Relaxed surfaces of Cs2ZnSnTe4 (C2/c)

Miller indices refer to the conventional cell with roughly a = 12.2 Å, b = 12.2 Å, c = 17.9 Å, beta = 99.8°. A slab's termination, or an adsorbate's site, needn't be the most stable one. Unless it was free, the lattice is the bulk crystal's, which may come from another functional.

A (001) slab (8 Cs, 4 Sn, 16 Te and 4 Zn atoms), relaxed in r2SCAN+rVV10:
32
Lattice="8.5835 0 0 0.0446 8.5834 0 0 0 31.5254" pbc="T T F"
Te 7.525 2.215 8.137
Te 7.683 6.32 8.176
Cs 3.493 6.389 8.8
Cs 3.311 2.199 9.034
Sn 7.486 8.577 9.729
Zn 7.41 4.241 9.886
Te 1.105 4.434 11.278
Te 1.228 8.441 11.321
Te 5.296 4.397 11.355
Te 5.293 8.516 11.382
Zn 5.415 2.226 12.709
Sn 1.078 2.205 12.861
Cs 7.491 6.395 13.842
Cs 3.275 6.231 13.915
Te 3.323 1.929 14.428
Te 7.449 2.062 14.472
Te 1.179 6.521 17.054
Te 5.305 6.654 17.097
Cs 5.353 2.352 17.61
Cs 1.137 2.188 17.684
Sn 7.55 6.378 18.665
Zn 3.213 6.358 18.816
Te 3.335 0.067 20.143
Te 7.4 0.143 20.204
Te 7.523 4.149 20.247
Te 3.332 4.186 20.17
Zn 1.219 4.343 21.64
Sn 1.142 0.007 21.796
Cs 5.317 6.384 22.491
Cs 5.135 2.195 22.725
Te 0.945 2.264 23.349
Te 1.103 6.368 23.389

A (11-2) slab (16 Cs, 8 Sn, 32 Te and 8 Zn atoms), relaxed in r2SCAN+rVV10:
64
Lattice="8.5835 0 0 -2.0482 23.2426 0 0 0 30.359" pbc="T T F"
Te -0.007 15.844 8.392
Zn 0.137 13.284 8.704
Cs 4.231 15.165 8.732
Te 2.267 11.936 8.813
Te 6.433 12.022 8.89
Cs 0.05 8.964 9.711
Cs 4.306 8.994 9.74
Sn 0.135 16.205 11.122
Cs 0.313 22.647 11.314
Te 2.256 6.514 11.449
Zn 2.16 12.445 11.386
Te 0.092 2.676 11.529
Te 4.169 2.767 11.538
Te 6.373 6.591 11.534
Sn 6.487 12.396 11.63
Te -0.138 18.835 11.74
Te 4.554 22.264 11.728
Te 2.371 14.98 12.125
Cs 4.163 18.593 12.085
Te 6.354 15.113 12.215
Sn 0.016 5.273 12.471
Sn 6.353 1.555 12.642
Zn 4.324 5.145 12.608
Te 0.138 11.315 12.811
Te 4.222 11.38 12.827
Zn 0.17 18.911 14.481
Cs 2.215 8.632 14.788
Cs 2.191 2.129 14.894
Cs 6.407 8.628 14.941
Te 0.019 21.517 14.952
Te 0.074 5.485 15.203
Te 4.201 5.498 15.155
Te 2.335 17.745 15.204
Te 6.461 17.758 15.156
Te 6.516 1.725 15.407
Cs 0.128 14.614 15.418
Cs 4.344 21.114 15.466
Cs 4.32 14.611 15.571
Zn 6.365 4.332 15.878
Te 2.313 11.863 17.532
Te 6.398 11.927 17.548
Sn 0.182 21.688 17.717
Zn 2.211 18.097 17.751
Sn 6.519 17.97 17.888
Te 0.181 8.129 18.144
Te 4.164 8.262 18.234
Cs 2.372 4.65 18.274
Te 1.981 0.978 18.631
Te 6.673 4.407 18.619
Sn 0.048 10.847 18.729
Te 0.162 16.652 18.825
Te 2.366 20.475 18.821
Te 6.443 20.567 18.83
Te 4.279 16.728 18.91
Cs 6.222 0.596 19.045
Zn 4.375 10.798 18.973
Sn 6.4 7.037 19.237
Cs 2.23 14.248 20.619
Cs 6.486 14.278 20.648
Te 0.103 11.221 21.469
Te 4.268 11.306 21.546
Cs 2.305 8.077 21.627
Zn 6.399 9.958 21.655
Te 6.543 7.399 21.967

A (11-1) slab (16 Cs, 8 Sn, 32 Te and 8 Zn atoms), relaxed in r2SCAN+rVV10:
64
Lattice="8.5835 0 0 -2.0928 18.8599 0 0 0 31.8255" pbc="T T F"
Cs 2.436 0.869 7.997
Te 6.55 0.343 8.148
Te 0.121 3.889 9.232
Te 4.184 3.988 9.269
Sn 6.371 2.441 9.828
Cs 0.054 10.466 9.782
Cs 4.303 10.464 9.83
Te 2.285 13.558 10.06
Te 6.403 13.597 10.174
Zn 0.126 14.788 10.442
Te 2.259 7.527 10.54
Te 6.384 7.563 10.623
Sn 0.022 5.997 11.03
Zn 4.336 5.844 11.111
Cs 4.267 16.793 11.101
Te -0.07 17.285 11.132
Cs 2.236 2.275 12.205
Te 6.503 1.616 12.481
Zn 2.154 13.027 12.617
Sn 6.48 12.9 12.842
Te 0.13 11.45 13.529
Te 4.215 5.254 13.617
Te 4.215 11.518 13.586
Te 0.075 5.202 13.654
Sn 0.139 16.595 13.802
Zn 6.367 3.89 13.852
Te 2.368 15.085 14.259
Te 6.367 15.182 14.421
Cs 2.213 8.288 14.458
Cs 6.411 8.239 14.592
Te -0.151 18.795 15.373
Cs 4.151 18.283 15.478
Cs 2.385 3.516 16.347
Te 6.686 3.003 16.452
Cs 0.124 13.56 17.234
Te 0.169 6.616 17.405
Cs 4.323 13.511 17.367
Te 4.168 6.713 17.566
Sn 6.397 5.204 18.024
Zn 0.168 17.909 17.974
Te 2.32 10.28 18.24
Te 2.321 16.545 18.209
Te 6.46 16.597 18.172
Te 6.406 10.348 18.296
Sn 0.055 8.899 18.983
Zn 4.381 8.772 19.209
Te 2.125 1.323 19.344
Cs 6.392 0.664 19.621
Te 6.606 4.514 20.693
Cs 2.269 5.005 20.724
Zn 2.2 15.954 20.714
Sn 6.513 15.802 20.796
Te 0.151 14.236 21.203
Te 4.277 14.271 21.286
Zn 6.409 7.011 21.383
Te 0.132 8.202 21.651
Te 4.25 8.241 21.765
Sn 2.257 0.498 21.997
Cs 2.233 11.335 21.995
Cs 6.481 11.333 22.043
Te 2.351 17.811 22.556
Te 6.415 17.91 22.594
Te 2.078 2.596 23.678
Cs 6.192 2.07 23.828

A (110) slab (16 Cs, 8 Sn, 32 Te and 8 Zn atoms), relaxed in r2SCAN+rVV10:
64
Lattice="8.5835 0 0 -2.1374 17.8473 0 0 0 32.6287" pbc="T T F"
Te 2.291 13.546 8.168
Te 6.373 13.569 8.232
Te 6.588 1.773 8.693
Cs 2.409 1.888 8.858
Zn 0.113 14.451 8.983
Cs 2.16 7.442 9.906
Cs 6.392 7.378 10.216
Zn 2.117 12.121 10.272
Sn 6.43 11.933 10.376
Cs 4.224 16.014 10.375
Te 0.077 10.348 10.631
Te -0.081 16.51 10.725
Te 4.18 10.389 10.765
Sn 6.374 2.845 11.135
Te 0.12 4.46 11.272
Te 4.141 4.468 11.299
Te 2.321 13.274 12.695
Te 6.295 13.322 12.821
Sn 0.08 14.803 12.877
Te 6.508 1.077 13.226
Cs 2.18 1.663 13.316
Zn 4.316 5.563 13.76
Sn 0.025 5.717 13.805
Te 2.252 7.351 13.792
Te 6.376 7.325 13.982
Cs 0.083 10.641 14.615
Cs 4.287 10.504 14.78
Cs 4.094 15.636 15.037
Te -0.195 16.144 15.264
Zn 6.341 2.584 15.44
Te 4.182 3.931 15.725
Te 0.06 3.866 15.798
Te 6.431 12.959 16.83
Te 2.308 12.893 16.904
Zn 0.15 14.241 17.189
Te 6.686 0.68 17.365
Cs 2.397 1.189 17.592
Cs 2.203 6.321 17.848
Cs 6.408 6.184 18.013
Te 0.114 9.5 18.646
Te 4.239 9.473 18.837
Sn 6.466 11.108 18.824
Zn 2.175 11.262 18.869
Cs 4.311 15.162 19.313
Te -0.017 15.748 19.403
Sn 6.411 2.022 19.751
Te 0.195 3.502 19.808
Te 4.17 3.551 19.934
Te 2.35 12.357 21.33
Te 6.371 12.365 21.357
Sn 0.116 13.98 21.494
Te 6.572 0.314 21.903
Te 2.311 6.436 21.864
Te 6.413 6.476 21.998
Cs 2.267 0.811 22.254
Sn 0.061 4.891 22.253
Zn 4.374 4.703 22.357
Cs 0.098 9.446 22.413
Cs 4.33 9.383 22.723
Zn 6.377 2.374 23.646
Cs 4.081 14.937 23.77
Te -0.097 15.051 23.935
Te 0.118 3.256 24.396
Te 4.2 3.279 24.46
